Relaxed structures: Pm-3n V3Si(100) on Pm-3n Cr3Si(100)

1 cell of V3Si(100) on 1 of Cr3Si(100), with [010] along [010]; the film is strained by −4.4% and −4.4% in the plane and +3.3% along its normal. The learned potential PET-MAD placed the film on the substrate, for up to three pairs of terminations. DFT then relaxed up to 6 Å on each side of the interface, with the rest of the substrate held and the rest of the film rigid, and the same atoms of each slab alone.

The interface (18 Cr, 11 Si and 15 V atoms), relaxed in r2SCAN+rVV10:
44
Lattice="4.4659 0 0 0 4.4659 0 0 0 38.4" pbc="T T F"
Si 4.463 0.002 7.133
Cr 2.231 1.044 7.368
Cr 2.229 3.417 7.367
Cr 0.003 2.234 8.138
Cr 1.092 0.001 9.415
Cr 3.373 0.001 9.415
Si 2.234 2.234 9.457
Cr 0.001 2.234 10.489
Si 0 0.002 11.639
Cr 2.233 1.107 11.639
Cr 2.233 3.361 11.639
Cr 0 2.233 12.742
Cr 1.116 0 13.858
Cr 3.349 0 13.858
Si 2.233 2.233 13.858
Cr 0 2.233 14.97
Si 0 0 16.102
Cr 2.233 1.113 16.091
Cr 2.233 3.353 16.091
Cr 0 2.233 17.207
Cr 1.121 0 18.332
Cr 3.345 0 18.332
Si 2.233 2.233 18.335
Cr 0 2.233 19.443
Si 0 0 20.628
V 2.233 1.131 20.623
V 2.233 3.335 20.623
V 0 2.233 21.787
V 1.082 0 23.004
V 3.384 0 23.005
Si 2.233 2.233 23.024
V 0 2.233 24.214
Si 0 0 25.427
V 2.233 1.167 25.43
V 2.233 3.299 25.431
V 0.001 2.234 26.654
Si 2.233 2.232 27.838
V 1.092 4.465 27.85
V 3.374 4.464 27.847
V 0 2.233 29.114
V 2.231 1.189 30.223
V 2.232 3.277 30.222
Si 0 4.464 30.239
V 0 2.229 31.378

The strained slab of Pm-3n V3Si(100) alone (5 Si and 15 V atoms), relaxed in r2SCAN+rVV10:
20
Lattice="4.4659 0 0 0 4.4659 0 0 0 24" pbc="T T F"
Si 0.001 0.001 6.598
V 2.235 1.199 6.674
V 2.234 3.27 6.674
V 0.001 2.234 7.64
V 1.087 0.002 8.966
V 3.381 0.002 8.965
Si 2.234 2.235 9.011
V 0.001 2.234 10.176
Si 0.001 0.002 11.37
V 2.234 1.159 11.365
V 2.234 3.309 11.366
V 0.001 2.235 12.592
V 1.093 0 13.788
V 3.375 0 13.785
Si 2.234 2.233 13.775
V 0.001 2.234 15.052
Si 0.001 0 16.177
V 2.232 1.191 16.161
V 2.233 3.278 16.16
V 0.001 2.23 17.315

The interface (18 Cr, 11 Si and 15 V atoms), relaxed in r2SCAN+rVV10:
44
Lattice="4.4659 0 0 0 4.4659 0 0 0 38.4" pbc="T T F"
Cr 0.002 2.225 7.249
Si 2.234 2.236 8.134
Cr 1.016 0.002 8.2
Cr 3.451 0.002 8.199
Cr 0 2.234 9.256
Si 4.465 0.001 10.445
Cr 2.232 1.121 10.407
Cr 2.232 3.345 10.407
Cr 0.001 2.231 11.578
Cr 1.116 0 12.642
Cr 3.349 0 12.642
Si 2.233 2.233 12.642
Cr 0 2.233 13.758
Si 0 0.001 14.883
Cr 2.233 1.117 14.883
Cr 2.233 3.35 14.883
Cr 0 2.234 16.015
Cr 1.123 0.002 17.117
Cr 3.342 0.001 17.117
Si 2.233 2.234 17.136
Cr 0 2.235 18.221
Si 0 0.002 19.364
Cr 2.233 1.12 19.379
Cr 2.233 3.35 19.378
V 0.001 2.235 20.485
V 1.087 0.003 21.69
V 3.379 0.003 21.691
Si 2.233 2.236 21.718
V 0.001 2.236 22.894
Si 0 0.003 24.112
V 2.233 1.164 24.109
V 2.233 3.307 24.11
V 0.001 2.236 25.32
V 1.085 0.003 26.537
V 3.381 0.003 26.535
Si 2.234 2.237 26.535
V 4.465 2.238 27.738
Si 0 0.004 28.893
V 2.231 1.139 28.915
V 2.232 3.335 28.918
V 0 2.238 30.184
V 0.992 0.004 31.236
V 3.47 0.004 31.231
Si 2.233 2.237 31.256

The strained slab of Pm-3n V3Si(100) alone (5 Si and 15 V atoms), relaxed in r2SCAN+rVV10:
20
Lattice="4.4659 0 0 0 4.4659 0 0 0 24" pbc="T T F"
V 4.465 2.239 6.605
V 1.054 0.006 7.803
V 3.411 0.006 7.802
Si 2.232 2.239 7.774
V 4.465 2.239 8.889
Si 4.465 0.006 10.19
V 2.232 1.171 10.165
V 2.232 3.307 10.165
V 4.465 2.239 11.379
V 1.084 0.006 12.598
V 3.38 0.006 12.596
Si 2.233 2.24 12.596
V 4.464 2.241 13.799
Si 4.464 0.007 14.954
V 2.23 1.142 14.976
V 2.231 3.338 14.979
V 4.465 2.242 16.245
V 0.991 0.007 17.297
V 3.469 0.007 17.292
Si 2.232 2.24 17.317
